Relaxed structures from a DFT study of these cases:
- an O vacancy near the interface of amorphous SiO2 on amorphous InGaZnO4
- an O vacancy with added 2 H near the interface of amorphous SiO2 on amorphous InGaZnO4

They can include metastable forms and reference structures, such as a clean host or a free molecule. Learned potentials proposed many of the starting structures, and made any amorphous part.

A periodic cell (Ga20H2In20O149Si35Zn20, charge +2), relaxed in r2SCAN:
246
Lattice="11 0 0 0 11 0 0 0 26.3236" pbc="T T T"
O 6.934 4.532 0.067
Si 9.352 10.031 0.075
O 7.661 9.959 0.169
O 9.834 0.516 0.274
O 6.784 1.885 0.442
O 1.563 7.51 0.539
Zn 8.925 2.105 0.553
O 4.676 3.746 0.562
Zn 0.48 5.795 0.585
Ga 6.326 0.149 0.731
O 2.193 2.544 0.716
O 2.222 10.492 0.818
In 5.443 5.797 0.954
O 9.582 6.04 0.98
O 6.71 7.447 1.144
O 10.023 9.053 1.207
In 8.68 7.562 1.941
Ga 0.908 8.706 1.948
Zn 3.02 3.904 1.984
O 9.109 3.194 2.13
In 1.94 1.028 2.196
O 1.089 4.753 2.203
O 6.054 10.782 2.487
O 4.318 5.41 2.688
Zn 4.609 9.396 2.722
Ga 10.726 3.613 2.851
O 2.696 8.467 2.856
O 10.933 7.47 3.109
O 0.744 10.267 3.132
O 6.034 2.861 3.179
O 0.5 2.03 3.35
Zn 7.885 2.462 3.384
O 3.179 2.555 3.447
O 3.525 10.946 3.365
Zn 3.668 7 3.745
O 8.17 8.559 3.698
Ga 5.569 4.522 3.805
O 7.031 5.641 3.899
Zn 0.796 5.91 3.928
Zn 7.411 10.301 3.857
In 5.043 1.237 4.018
O 8.563 0.845 4.219
O 5.139 8.232 4.247
Ga 2.243 9.868 4.168
O 10.363 4.517 4.487
In 10.645 0.621 4.66
In 9.961 8.188 4.826
Zn 6.842 7.417 4.856
O 2.421 6.156 4.952
Ga 2.548 2.226 5.164
In 8.415 4.923 5.345
O 6.179 10.926 5.279
O 1.752 0.576 5.417
O 4.781 4.616 5.47
O 7.266 3.172 5.638
O 2.672 9.035 5.715
O 10.581 9.857 5.782
O 4.251 1.92 5.942
O 8.606 6.936 5.863
Zn 5.033 9.364 5.941
O 0.222 7.001 6.111
O 1.841 3.58 6.24
O 10.086 1.852 6.325
Zn 10.856 3.642 6.326
Ga 3.144 4.966 6.278
In 7.899 1.229 6.357
Ga 1.936 7.535 6.496
Ga 5.624 3.497 6.742
O 6.203 7.966 6.876
O 9.425 4.753 7.279
In 1.994 10.497 7.265
O 3.194 6.45 7.405
Ga 10 6.603 7.487
O 8.13 10.485 7.495
Zn 10.006 9.833 7.647
O 4.251 10.16 7.577
Ga 4.496 0.981 7.682
O 6.122 1.836 7.651
O 6.471 4.888 7.789
O 3.949 3.935 7.91
Ga 7.504 8.78 7.903
Zn 5.287 6.611 7.991
O 1.597 8.603 8.167
O 2.745 1.269 8.28
Zn 10.353 1.657 8.345
O 9.218 8.1 8.28
O 8.474 2.217 8.487
Ga 2.402 3.051 8.523
O 0.312 10.981 8.471
Ga 7.938 4.026 8.61
O 0.408 6.113 8.727
O 0.562 3.229 8.778
Ga 6.835 1.45 9.425
In 2.27 6.977 9.389
O 4.385 7.618 9.471
O 6.844 9.04 9.621
O 5.04 0.704 9.723
Ga 10.784 4.673 9.654
In 4.775 9.612 9.727
Zn 4.905 4.218 9.82
O 8.947 4.955 9.87
O 6.621 3.239 10.049
Zn 0.911 9.659 9.981
O 3.185 3.086 10.299
O 3.398 5.626 10.613
O 6.203 5.894 10.678
O 2.84 10.11 10.721
O 10.277 10.323 10.839
O 7.602 0.665 10.927
In 3.131 1.127 10.904
In 8.345 9.6 10.921
O 1.378 8.011 11.094
Ga 7.961 5.87 11.169
O 0.492 4.972 11.344
Ga 4.739 6.792 11.261
O 9.715 2.514 11.394
Zn 2.342 4.291 11.567
O 8.953 7.34 11.649
Ga 10.536 0.904 11.774
O 1.25 1.575 11.884
In 7.695 2.591 11.876
O 4.774 8.541 12.003
In 0.159 6.911 12.364
Zn 10.384 3.904 12.589
O 7.866 4.629 12.563
In 2.693 8.934 12.676
O 5.751 2.709 12.868
O 7.566 9.488 12.879
O 3.602 1.208 13.014
O 4.518 5.836 13.108
O 9.933 0.076 13.396
O 2.481 4.176 13.512
O 2.155 6.888 13.469
Ga 5.776 9.165 13.504
Zn 8.542 7.902 13.551
O 5.909 0.154 13.724
Si 5.028 1.505 13.713
In 6.105 4.606 13.657
O 10.256 5.553 13.692
O 10.416 8.416 13.681
O 1.392 10.196 13.698
Zn 7.923 0.195 13.78
In 1.79 1.997 13.896
Si 3.09 5.646 13.953
O 8.187 2.091 14.062
O 10.798 2.726 14.082
Si 10.864 9.913 14.106
O 6.678 7.654 14.361
O 4.107 9.164 14.459
Si 9.457 2.56 14.983
O 4.714 2.146 15.173
Si 9.815 5.461 15.239
O 6.409 5.243 15.523
O 3.474 5.633 15.547
O 8.703 6.644 15.51
O 9.124 4.04 15.574
Si 7.055 6.695 15.634
O 10.456 10.051 15.686
O 1.783 1.805 15.886
Si 4.026 9.574 16.032
O 9.704 1.545 16.215
O 0.125 5.669 16.154
O 5.387 10.403 16.342
O 2.682 10.359 16.411
O 7.931 10.672 16.365
Si 9.529 10.99 16.605
Si 4.84 2.253 16.791
Si 2.326 0.833 17.017
O 6.639 7.387 17.03
O 4.135 8.302 17.012
Si 3.654 5.09 17.064
Si 6.572 0.074 17.191
O 6.311 1.681 17.204
O 4.566 3.778 17.18
O 3.746 1.387 17.603
Si 0.665 5.49 17.65
O 2.167 4.856 17.675
Si 5.255 7.517 17.846
O 4.498 6.09 18.091
O 9.884 10.738 18.15
O 1.32 0.726 18.279
O 0.741 6.984 18.282
O 10.632 4.583 18.509
O 6.611 10.537 18.714
Si 10.902 0.633 19.04
O 10.169 2.062 19.215
O 5.713 8.125 19.285
O 2.733 8.196 19.608
Si 10.372 3.561 19.733
H 4.778 5.917 19.728
Si 1.334 7.382 19.713
Si 5.94 9.646 19.878
O 4.427 10.104 20.272
O 1.686 6.005 20.493
O 0.306 8.309 20.538
O 0.11 10.96 20.485
O 0.696 3.535 20.662
O 9.135 4.041 20.675
H 4.183 4.742 20.736
O 4.842 5.603 20.669
O 3.222 3.837 20.769
Si 3.383 9.019 20.854
Si 1.786 4.564 21.168
O 6.777 9.744 21.239
Si 3.728 2.264 21.287
Si 0.609 9.697 21.343
O 2.205 9.778 21.637
O 4.106 7.92 21.83
O 5.049 2.843 22.057
Si 4.923 6.563 22.065
Si 8.856 3.885 22.267
O 6.485 6.793 22.267
O 7.615 2.89 22.516
O 1.786 4.779 22.757
O 8.882 7.931 22.813
O 10.88 9.659 22.76
Si 6.829 10.259 22.799
O 6.139 0.712 23.005
O 10.215 3.397 22.984
O 8.518 5.32 22.986
Si 6.215 2.317 23.071
O 8.407 10.504 23.1
O 4.278 5.588 23.184
Si 7.816 6.783 23.179
Si 9.465 9.332 23.425
O 6.178 9.174 23.776
Si 2.877 5.098 23.906
O 5.875 2.883 24.546
Si 10.61 3.44 24.565
O 3.018 3.712 24.74
O 0.792 2.365 24.803
O 2.398 6.382 24.756
O 7.497 6.815 24.774
O 9.685 9.241 25.013
O 3.057 0.958 25.098
O 2.869 9.106 25.084
O 10.937 4.932 25.163
O 9.168 3.167 25.299
Si 2.294 2.389 25.426
In 8.726 5.256 25.642
In 6.225 8.435 25.663
Si 2.78 7.612 25.753
Si 3.224 10.509 25.877
Si 6.007 3.203 26.136
O 4.33 7.295 26.232
O 4.839 10.313 26.289

A periodic cell (Ga20H2In20O149Si35Zn20, charge +2), relaxed in r2SCAN:
246
Lattice="11 0 0 0 11 0 0 0 26.3236" pbc="T T T"
O 6.929 4.539 0.023
O 4.799 10.279 0.045
Si 9.342 10.062 0.115
O 7.651 9.96 0.194
O 9.809 0.542 0.376
O 6.772 1.88 0.398
O 1.56 7.484 0.508
Zn 8.892 2.137 0.581
O 4.687 3.736 0.561
Zn 0.471 5.797 0.629
Ga 6.313 0.152 0.743
O 2.203 2.525 0.765
O 2.15 10.451 0.821
In 5.421 5.789 0.924
O 9.564 6.043 1.002
O 6.663 7.458 1.143
O 10.019 9.049 1.213
In 8.643 7.576 1.927
Ga 0.924 8.716 1.922
Zn 3.011 3.899 2.018
In 1.917 1.008 2.216
O 9.089 3.214 2.164
O 1.083 4.743 2.227
O 6.062 10.803 2.504
O 4.318 5.404 2.679
Zn 4.622 9.396 2.703
O 2.707 8.462 2.837
Ga 10.716 3.609 2.877
O 10.961 7.474 3.101
O 6.034 2.857 3.179
O 0.745 10.259 3.15
O 0.489 2.026 3.369
Zn 7.884 2.464 3.433
O 3.521 10.941 3.351
O 3.178 2.552 3.473
Zn 3.677 6.999 3.736
O 8.169 8.56 3.696
Ga 5.574 4.522 3.796
O 7.034 5.644 3.907
Zn 0.799 5.914 3.94
Zn 7.409 10.302 3.875
In 5.037 1.236 4.021
O 8.566 0.836 4.244
O 5.143 8.236 4.237
Ga 2.254 9.846 4.16
O 10.367 4.521 4.511
In 10.649 0.615 4.682
In 9.973 8.187 4.807
Zn 6.842 7.42 4.859
O 2.434 6.156 4.951
Ga 2.556 2.228 5.187
O 6.168 10.925 5.291
O 1.761 0.579 5.43
In 8.413 4.931 5.356
O 4.788 4.609 5.463
O 7.277 3.165 5.631
O 2.695 9.031 5.713
O 10.596 9.843 5.787
O 8.616 6.947 5.864
Zn 5.023 9.359 5.943
O 4.263 1.921 5.959
O 0.228 6.995 6.105
O 10.084 1.859 6.335
O 1.855 3.582 6.274
Zn 10.86 3.649 6.344
Ga 3.161 4.976 6.279
In 7.898 1.228 6.374
Ga 1.94 7.535 6.494
Ga 5.632 3.496 6.74
O 6.2 7.963 6.875
O 9.419 4.756 7.29
In 2.016 10.499 7.267
O 3.193 6.452 7.41
Ga 10 6.61 7.484
O 8.152 10.48 7.482
O 4.254 10.171 7.586
Ga 4.517 0.988 7.692
O 6.14 1.846 7.676
Zn 10.024 9.824 7.653
O 6.487 4.889 7.773
O 3.967 3.939 7.908
Ga 7.508 8.786 7.885
Zn 5.309 6.62 8.032
O 1.588 8.604 8.155
O 2.765 1.277 8.305
Zn 10.358 1.657 8.338
O 9.214 8.099 8.29
O 8.48 2.215 8.524
Ga 2.398 3.068 8.497
O 0.331 10.992 8.461
Ga 7.944 4.031 8.614
O 0.397 6.115 8.729
O 0.556 3.234 8.767
In 2.258 6.977 9.387
Ga 6.851 1.461 9.479
O 4.356 7.649 9.467
O 6.832 9.066 9.596
O 5.064 0.71 9.745
Ga 10.777 4.669 9.66
In 4.77 9.626 9.74
Zn 4.897 4.236 9.799
O 8.94 4.956 9.889
Zn 0.902 9.656 9.959
O 6.615 3.262 10.063
O 3.168 3.1 10.284
O 3.419 5.631 10.587
O 6.204 5.971 10.577
O 2.823 10.115 10.717
In 3.101 1.139 10.845
O 10.229 10.303 10.761
In 8.33 9.538 10.914
O 7.644 0.7 11.008
O 1.355 8.028 11.081
Ga 7.933 5.89 11.159
Ga 4.737 6.819 11.247
O 0.534 4.985 11.32
O 9.73 2.576 11.393
Zn 2.402 4.299 11.591
Ga 10.447 0.9 11.662
O 8.939 7.348 11.651
O 1.194 1.484 11.825
In 7.711 2.698 11.891
O 4.757 8.569 12.007
In 0.144 6.904 12.34
Zn 10.621 3.836 12.616
O 7.751 4.711 12.584
In 2.677 8.966 12.667
O 5.711 2.71 12.868
O 7.535 9.444 12.861
O 3.569 1.16 12.966
O 4.504 5.924 13.088
O 9.899 0.067 13.317
O 2.459 4.277 13.496
O 2.128 6.985 13.459
Ga 5.741 9.168 13.531
Zn 7.875 0.234 13.568
Zn 8.509 7.88 13.575
O 5.883 0.143 13.678
Si 4.985 1.484 13.679
In 6.002 4.609 13.677
O 10.279 5.513 13.663
O 10.406 8.415 13.656
O 1.345 10.255 13.742
In 1.665 1.55 13.882
Si 3.059 5.726 13.925
O 8.181 2.092 14.023
O 10.823 2.638 14.104
Si 10.789 9.917 14.084
O 6.623 7.703 14.435
O 4.059 9.193 14.488
Si 9.445 2.538 14.962
O 4.657 2.069 15.153
Si 9.798 5.451 15.198
O 8.669 6.632 15.424
O 9.125 4.025 15.537
O 6.377 5.241 15.526
O 3.448 5.731 15.517
Si 7.021 6.693 15.659
O 10.365 10.059 15.652
O 1.758 1.704 15.872
Si 4.026 9.557 16.08
O 9.645 1.544 16.219
O 0.067 5.702 16.159
O 5.349 10.455 16.345
O 2.674 10.312 16.523
O 7.889 10.658 16.466
Si 9.477 10.992 16.619
Si 4.801 2.254 16.755
Si 3.638 5.134 17.009
Si 2.314 0.81 17.055
O 4.51 3.787 17.067
O 6.672 7.313 17.104
O 4.208 8.299 17.052
Si 6.523 0.096 17.233
O 6.27 1.71 17.21
O 3.708 1.441 17.638
O 2.146 4.848 17.62
Si 0.654 5.499 17.631
Si 5.272 7.452 17.917
O 4.472 6.056 18.061
O 9.924 10.735 18.142
O 1.331 0.804 18.34
O 0.745 6.984 18.287
O 10.664 4.56 18.515
O 6.515 10.583 18.762
Si 10.9 0.633 19.064
O 10.142 2.051 19.27
O 5.731 8.117 19.33
H 5.693 3.485 19.516
H 2.988 3.015 19.641
Si 10.414 3.553 19.747
Si 1.331 7.372 19.725
O 2.741 8.156 19.664
Si 5.922 9.633 19.922
O 3.245 3.709 20.276
O 4.417 10.053 20.38
O 1.631 5.965 20.489
O 0.139 10.937 20.488
O 0.791 3.467 20.627
O 0.304 8.287 20.569
Si 4.928 3.924 20.673
O 9.231 4.098 20.719
O 4.878 5.5 20.923
Si 3.394 8.94 20.938
Si 1.892 4.519 21.058
O 6.806 9.757 21.256
Si 0.62 9.68 21.367
O 2.206 9.718 21.696
O 4.085 7.827 21.916
O 5.14 3.053 21.992
Si 4.989 6.521 22.188
Si 8.938 3.949 22.309
O 6.545 6.877 22.316
O 7.68 2.97 22.539
O 2.258 4.62 22.589
O 8.915 8.008 22.841
O 10.877 9.727 22.773
Si 6.816 10.338 22.791
O 6.134 0.816 22.866
Si 6.239 2.407 23.022
O 10.301 3.455 23.015
O 8.592 5.383 23.025
O 8.392 10.582 23.127
Si 7.874 6.847 23.212
Si 9.464 9.421 23.448
O 4.494 5.654 23.486
O 6.138 9.316 23.818
Si 3.029 5.079 23.948
O 5.857 2.9 24.51
Si 10.636 3.441 24.615
O 2.351 6.371 24.662
O 3.012 3.723 24.829
O 7.55 6.88 24.806
O 0.802 2.353 24.854
O 9.702 9.335 25.03
O 2.854 9.095 25.076
O 3.06 0.944 25.152
O 10.957 4.929 25.209
O 9.175 3.166 25.303
Si 2.305 2.378 25.475
In 8.736 5.267 25.649
Si 2.754 7.579 25.696
In 6.197 8.449 25.653
Si 3.192 10.479 25.906
Si 6.003 3.206 26.105
O 4.303 7.256 26.175

A periodic cell (Ga20H2In20O149Si35Zn20), relaxed in r2SCAN:
246
Lattice="11 0 0 0 11 0 0 0 26.3236" pbc="T T T"
O 6.931 4.582 0.042
O 4.805 10.328 0.003
Si 9.332 10.107 0.124
O 7.643 9.997 0.2
O 9.795 0.577 0.44
O 6.763 1.918 0.412
O 1.552 7.524 0.507
Zn 8.878 2.18 0.599
O 4.687 3.778 0.564
Zn 0.461 5.827 0.623
Ga 6.301 0.187 0.74
O 2.213 2.557 0.75
O 2.174 10.496 0.81
In 5.404 5.834 0.912
O 9.55 6.071 0.999
O 6.63 7.514 1.132
O 10.008 9.063 1.196
In 8.61 7.606 1.895
Ga 0.916 8.725 1.926
Zn 3.008 3.92 2.008
In 1.921 1.034 2.205
O 9.064 3.248 2.189
O 1.065 4.758 2.217
O 6.045 10.802 2.496
O 4.312 5.425 2.674
Zn 4.613 9.396 2.718
O 2.713 8.475 2.837
Ga 10.7 3.628 2.885
O 10.972 7.487 3.104
O 0.747 10.273 3.124
O 6.005 2.852 3.17
O 0.47 2.034 3.348
O 3.513 10.947 3.362
Zn 7.864 2.5 3.465
O 3.151 2.563 3.463
O 8.154 8.562 3.678
Ga 5.56 4.523 3.786
Zn 3.659 7.007 3.753
O 7.023 5.636 3.911
Zn 0.794 5.917 3.937
Zn 7.401 10.303 3.869
In 5.038 1.224 4.029
O 8.555 0.841 4.226
Ga 2.237 9.858 4.168
O 5.135 8.231 4.261
O 10.364 4.531 4.524
In 10.636 0.618 4.66
In 9.946 8.169 4.8
O 2.427 6.133 4.938
Zn 6.825 7.406 4.875
Ga 2.55 2.214 5.181
O 6.167 10.901 5.292
O 1.743 0.566 5.414
In 8.4 4.947 5.392
O 4.778 4.591 5.457
O 7.282 3.162 5.589
O 2.641 9.001 5.71
O 10.597 9.834 5.746
O 4.246 1.89 5.937
O 8.574 6.967 5.856
Zn 5.028 9.313 5.975
O 0.183 6.981 6.11
O 10.087 1.866 6.315
O 1.866 3.559 6.301
Ga 3.167 4.987 6.289
In 7.907 1.244 6.359
Zn 10.859 3.658 6.363
Ga 1.881 7.523 6.527
Ga 5.642 3.519 6.749
O 6.21 7.931 6.933
O 9.437 4.777 7.301
In 2.007 10.478 7.264
O 8.195 10.49 7.429
O 2.991 6.378 7.455
Ga 10.022 6.607 7.541
O 6.134 1.844 7.63
Zn 10.056 9.816 7.62
O 4.235 10.15 7.564
Ga 4.509 0.969 7.675
O 6.592 4.897 7.708
Ga 7.532 8.823 7.843
O 4.003 3.904 7.898
O 1.552 8.603 8.176
O 2.741 1.265 8.25
Zn 10.339 1.647 8.337
O 9.224 8.118 8.281
Ga 2.369 3.057 8.415
Zn 5.717 6.614 8.407
O 0.321 10.998 8.446
O 8.471 2.219 8.489
Ga 7.959 4.024 8.647
O 0.528 3.241 8.731
O 0.372 6.136 8.81
Ga 6.808 1.482 9.44
In 2.305 6.948 9.419
O 4.362 7.611 9.479
O 6.837 9.102 9.542
O 5.026 0.702 9.677
Ga 10.789 4.653 9.7
In 4.762 9.594 9.741
Zn 4.8 4.103 9.831
O 8.955 4.902 9.94
O 6.577 3.293 10.009
Zn 0.88 9.603 9.958
O 3.074 3.057 10.228
O 6.343 6.163 10.428
O 3.521 5.548 10.608
O 2.802 10.07 10.652
In 3.021 1.097 10.788
O 10.26 10.332 10.781
O 7.625 0.709 10.901
In 8.33 9.629 10.851
O 1.375 7.993 11.091
Ga 7.962 5.84 11.245
Ga 4.822 6.723 11.336
O 9.673 2.545 11.449
O 0.569 4.926 11.352
Zn 2.426 4.248 11.614
Ga 10.457 0.904 11.746
O 9.034 7.264 11.684
O 1.189 1.53 11.885
In 7.626 2.649 11.921
O 4.795 8.529 11.989
In 0.197 6.862 12.377
O 5.622 2.486 12.648
Zn 10.609 3.797 12.643
O 7.607 4.659 12.617
In 2.712 8.965 12.679
O 3.532 0.856 12.839
O 7.595 9.448 12.759
O 4.686 5.836 13.108
O 9.906 0.03 13.366
O 2.248 6.91 13.375
Si 4.936 1.306 13.511
O 2.578 4.222 13.498
Zn 8.581 7.922 13.522
Ga 5.779 9.135 13.51
O 5.922 0.031 13.637
Zn 7.9 0.159 13.72
O 10.276 5.488 13.675
O 10.482 8.394 13.702
O 1.364 10.251 13.773
In 1.759 1.546 13.948
Si 3.21 5.68 13.892
O 8.196 2.056 14.038
O 10.844 2.614 14.136
In 6.106 4.357 14.09
Si 10.82 9.904 14.144
O 6.807 7.913 14.512
O 4.059 9.126 14.458
O 4.446 1.765 14.998
Si 9.455 2.536 14.979
Si 9.825 5.46 15.227
O 9.101 4.038 15.516
O 3.513 5.746 15.49
O 8.791 6.71 15.501
O 6.408 5.566 15.721
O 10.354 10.063 15.702
Si 7.161 6.928 15.766
O 1.777 1.722 15.935
Si 5.344 2.768 15.956
Si 4.013 9.533 16.045
O 9.642 1.555 16.247
O 0.13 5.633 16.151
O 5.333 10.42 16.277
O 7.837 10.701 16.358
O 2.666 10.293 16.476
Si 9.417 0.003 16.632
O 6.305 1.804 16.893
O 4.379 3.652 16.94
Si 3.725 5.14 16.98
O 4.203 8.27 17.02
Si 6.444 0.198 17.108
Si 2.304 0.763 17.094
O 6.8 7.63 17.177
O 2.239 4.976 17.636
Si 0.709 5.504 17.641
O 3.659 1.214 17.878
Si 5.336 7.513 17.893
O 4.673 6.03 17.977
O 1.16 0.653 18.237
H 3.689 2.129 18.177
O 9.723 10.755 18.19
O 0.684 6.996 18.289
O 10.736 4.527 18.503
O 6.426 10.75 18.674
Si 10.793 0.616 19.059
O 10.114 2.067 19.291
O 5.684 8.231 19.318
H 5.63 3.455 19.537
O 2.699 8.161 19.633
Si 1.295 7.355 19.732
Si 10.448 3.563 19.767
Si 5.865 9.774 19.846
O 3.245 3.828 20.341
O 4.355 10.126 20.336
O 1.575 5.961 20.489
O 0.057 10.926 20.485
Si 4.828 3.964 20.647
O 0.274 8.288 20.577
O 0.763 3.473 20.693
O 9.234 4.145 20.701
O 5.077 5.552 20.873
Si 3.374 8.966 20.878
Si 1.944 4.495 21.03
O 6.761 9.901 21.185
Si 0.6 9.687 21.35
O 2.187 9.731 21.659
O 4.089 7.864 21.853
O 5.124 3.144 22.018
Si 5.003 6.558 22.125
Si 8.928 4.003 22.284
O 6.527 6.997 22.377
O 7.679 3.025 22.543
O 2.123 4.691 22.62
Si 6.811 10.421 22.739
O 10.895 9.752 22.782
O 6.135 0.891 22.877
O 8.926 8.055 22.855
Si 6.219 2.489 23.001
O 10.269 3.499 23.025
O 8.575 5.435 23.023
O 8.399 10.634 23.055
Si 7.873 6.905 23.22
O 4.445 5.705 23.417
Si 9.464 9.484 23.428
O 6.163 9.399 23.793
Si 2.989 5.123 23.898
O 5.872 2.955 24.518
Si 10.629 3.483 24.607
O 2.344 6.406 24.678
O 3.017 3.776 24.819
O 7.568 6.937 24.824
O 0.798 2.401 24.854
O 9.686 9.436 25.017
O 3.055 0.989 25.128
O 2.845 9.137 25.067
O 10.943 4.974 25.208
O 9.182 3.198 25.327
Si 2.311 2.432 25.453
In 8.731 5.3 25.631
In 6.187 8.502 25.614
Si 2.746 7.619 25.686
Si 3.195 10.527 25.881
Si 6.004 3.249 26.104
O 4.298 7.31 26.169

A periodic cell (Ga20H2In20O149Si35Zn20), relaxed in r2SCAN:
246
Lattice="11 0 0 0 11 0 0 0 26.3236" pbc="T T T"
O 6.921 4.555 0
Si 9.349 10.033 0.079
O 7.662 9.982 0.152
O 9.857 0.513 0.255
O 6.829 1.894 0.439
Zn 8.96 2.105 0.548
O 1.567 7.514 0.482
O 4.7 3.712 0.588
Zn 0.502 5.8 0.606
Ga 6.331 0.164 0.74
O 2.198 2.551 0.727
O 2.245 10.512 0.794
In 5.426 5.806 0.962
O 9.604 6.044 0.988
O 6.71 7.45 1.109
O 10.012 9.037 1.192
Zn 2.999 3.912 2.013
In 8.665 7.543 1.968
Ga 0.89 8.683 1.952
O 9.101 3.224 2.099
In 1.932 1.019 2.198
O 1.086 4.756 2.208
O 6.037 10.789 2.482
O 4.282 5.406 2.682
Zn 4.598 9.386 2.719
Ga 10.718 3.614 2.849
O 2.656 8.452 2.846
O 10.91 7.459 3.107
O 0.725 10.262 3.111
O 6.024 2.869 3.179
O 0.468 2.016 3.326
Zn 7.876 2.465 3.347
O 3.155 2.544 3.448
O 3.51 10.93 3.361
Zn 3.643 6.997 3.744
O 8.153 8.567 3.708
Ga 5.554 4.531 3.801
O 7.015 5.658 3.864
Zn 7.392 10.306 3.86
In 5.025 1.241 4.014
Zn 0.771 5.906 3.952
O 8.544 0.855 4.195
O 5.112 8.228 4.236
Ga 2.217 9.859 4.163
O 10.364 4.501 4.492
In 10.616 0.616 4.657
In 9.943 8.188 4.838
Zn 6.824 7.422 4.854
O 2.403 6.151 4.965
Ga 2.52 2.215 5.163
In 8.406 4.924 5.306
O 6.161 10.932 5.282
O 1.721 0.566 5.401
O 4.762 4.619 5.47
O 7.234 3.191 5.673
O 2.654 9.028 5.715
O 10.606 9.848 5.793
O 4.218 1.903 5.934
O 8.59 6.933 5.872
Zn 5.008 9.367 5.932
O 0.207 6.992 6.121
In 7.854 1.222 6.347
O 10.039 1.821 6.342
O 1.807 3.559 6.261
Ga 3.117 4.951 6.277
Zn 10.809 3.611 6.351
Ga 1.922 7.528 6.507
Ga 5.603 3.504 6.748
O 6.182 7.968 6.85
O 9.382 4.749 7.273
In 1.94 10.481 7.257
O 3.197 6.441 7.411
Ga 9.981 6.589 7.494
O 8.104 10.476 7.495
Zn 9.972 9.824 7.64
O 4.236 10.138 7.59
Ga 4.455 0.965 7.663
O 6.075 1.835 7.656
O 6.406 4.903 7.843
O 3.899 3.896 7.895
Zn 5.246 6.609 7.922
Ga 7.485 8.762 7.891
O 1.618 8.579 8.194
O 2.702 1.241 8.259
O 9.202 8.088 8.299
Zn 10.28 1.621 8.375
O 8.417 2.237 8.513
Ga 2.317 3.018 8.463
O 0.272 10.959 8.494
Ga 7.921 4.054 8.581
O 0.484 3.204 8.748
O 0.419 6.087 8.724
Ga 6.776 1.489 9.425
In 2.294 6.927 9.399
O 4.451 7.558 9.514
O 6.827 9.001 9.62
O 4.996 0.715 9.733
Ga 10.781 4.657 9.659
In 4.76 9.601 9.722
Zn 4.773 4.097 9.778
O 8.937 4.998 9.831
Zn 0.911 9.611 9.972
O 6.553 3.286 10.079
O 3.056 3.067 10.271
O 3.478 5.557 10.625
O 2.818 10.094 10.721
O 7.562 0.654 10.896
In 3.105 1.113 10.894
In 8.347 9.61 10.867
O 10.302 10.269 10.89
O 1.42 7.958 11.108
Ga 8.127 5.857 11.244
Ga 4.724 6.817 11.31
O 9.726 2.452 11.367
O 0.454 4.956 11.365
O 6.307 5.925 11.364
Zn 2.309 4.293 11.585
O 9.05 7.361 11.693
Ga 10.558 0.871 11.784
O 1.256 1.545 11.915
In 7.707 2.54 11.868
O 4.756 8.595 12.01
In 0.167 6.92 12.403
Zn 10.264 3.917 12.596
O 8.14 4.515 12.559
In 2.682 8.94 12.683
O 7.558 9.517 12.838
O 5.788 2.78 12.87
O 3.619 1.294 12.993
O 4.405 5.959 13.178
In 6.149 4.812 13.318
O 9.953 0.078 13.431
O 2.444 4.218 13.547
Ga 5.774 9.217 13.489
O 2.068 6.938 13.572
Zn 8.551 7.976 13.562
O 5.912 0.207 13.716
Si 5.048 1.576 13.694
O 10.301 5.57 13.748
O 10.422 8.428 13.747
O 1.413 10.197 13.746
Zn 7.937 0.196 13.755
In 1.791 2.051 13.89
Si 3.021 5.694 14.016
O 8.196 2.064 14.098
O 10.785 2.743 14.086
Si 10.884 9.923 14.145
O 6.715 7.764 14.422
O 4.118 9.193 14.473
Si 9.458 2.563 15.001
O 4.696 2.155 15.171
O 6.411 5.237 15.279
Si 9.812 5.464 15.266
O 8.691 6.631 15.548
O 9.136 4.037 15.613
O 3.395 5.68 15.622
Si 7.041 6.66 15.587
O 10.48 10.071 15.729
O 1.787 1.8 15.879
Si 4.044 9.579 16.043
O 0.114 5.681 16.196
O 9.721 1.563 16.253
O 5.399 10.412 16.367
O 7.943 10.69 16.407
O 2.708 10.359 16.463
Si 9.542 0.008 16.63
Si 4.841 2.289 16.769
Si 2.342 0.851 17.016
O 6.597 7.205 17.047
O 4.159 8.288 17.006
Si 3.602 5.095 17.106
Si 6.576 0.109 17.199
O 6.31 1.716 17.201
O 4.571 3.82 17.169
O 3.753 1.431 17.601
O 2.127 4.822 17.73
Si 0.631 5.472 17.685
Si 5.241 7.477 17.858
O 4.42 6.09 18.189
O 9.898 10.732 18.175
O 1.331 0.755 18.278
O 0.696 6.957 18.342
O 10.588 4.554 18.516
O 6.598 10.587 18.731
Si 10.929 0.621 19.05
O 10.166 2.03 19.267
O 5.734 8.14 19.263
H 5.544 3.269 19.552
O 2.7 8.213 19.592
Si 10.369 3.541 19.75
H 4.768 5.826 19.783
Si 1.333 7.349 19.753
Si 5.939 9.659 19.868
O 4.422 10.09 20.282
O 3.184 3.719 20.477
O 1.747 5.98 20.504
O 0.182 10.918 20.472
O 0.321 8.259 20.623
O 0.688 3.545 20.666
Si 4.76 3.731 20.684
O 9.124 4.018 20.685
O 5.004 5.478 20.707
Si 3.389 8.989 20.842
Si 1.885 4.489 21.088
O 6.787 9.749 21.222
Si 0.638 9.674 21.376
O 4.125 7.827 21.74
O 2.235 9.721 21.686
O 5.188 3.119 22.079
Si 4.993 6.538 22.089
Si 8.917 3.909 22.292
O 6.542 6.831 22.256
O 7.705 2.898 22.601
O 1.99 4.668 22.674
O 6.113 0.79 22.848
O 8.903 7.992 22.775
O 10.878 9.73 22.772
Si 6.808 10.316 22.767
O 8.572 5.365 22.947
O 10.289 3.45 22.986
Si 6.254 2.376 23.072
O 8.386 10.558 23.09
O 4.385 5.596 23.24
Si 7.877 6.822 23.172
Si 9.455 9.392 23.42
O 6.147 9.255 23.759
Si 2.94 5.103 23.899
O 5.869 2.836 24.559
Si 10.662 3.477 24.576
O 2.403 6.44 24.629
O 0.837 2.395 24.795
O 3.048 3.771 24.809
O 7.55 6.857 24.754
O 2.881 9.136 25.049
O 9.671 9.265 24.998
O 3.087 0.992 25.087
O 10.988 4.968 25.154
O 9.217 3.19 25.295
Si 2.33 2.417 25.444
In 6.215 8.46 25.648
In 8.741 5.271 25.669
Si 2.777 7.628 25.694
Si 3.243 10.534 25.858
Si 6.022 3.199 26.146
O 4.323 7.285 26.167
O 4.861 10.337 26.249
